Relaxed crystal structures

CsZnScS3 (Cmcm), relaxed in r2SCAN:
{"group": "Cmcm", "cell": {"a": 3.854, "b": 15.5, "c": 10.129}, "sites": [["Cs", "4c", 0, 0.2589, 0.25], ["Zn", "4c", 0, 0.538, 0.25], ["Sc", "4a", 0, 0, 0], ["S", "4c", 0, 0.949, 0.25], ["S", "8f", 0, 0.3909, 0.5517]]}

CsCuZrS3 (Cmcm), relaxed in r2SCAN:
{"group": "Cmcm", "cell": {"a": 3.787, "b": 15.515, "c": 9.855}, "sites": [["Cs", "4c", 0, 0.258, 0.25], ["Cu", "4c", 0, 0.5338, 0.25], ["Zr", "4a", 0, 0, 0], ["S", "4c", 0, 0.946, 0.25], ["S", "8f", 0, 0.3901, 0.5522]]}

BaLuCuS3 (Cmcm), relaxed in r2SCAN:
{"group": "Cmcm", "cell": {"a": 3.966, "b": 13.521, "c": 10.07}, "sites": [["Ba", "4c", 0, 0.2559, 0.25], ["Lu", "4a", 0, 0, 0], ["Cu", "4c", 0, 0.5322, 0.25], ["S", "4c", 0, 0.9356, 0.25], ["S", "8f", 0, 0.3705, 0.5603]]}
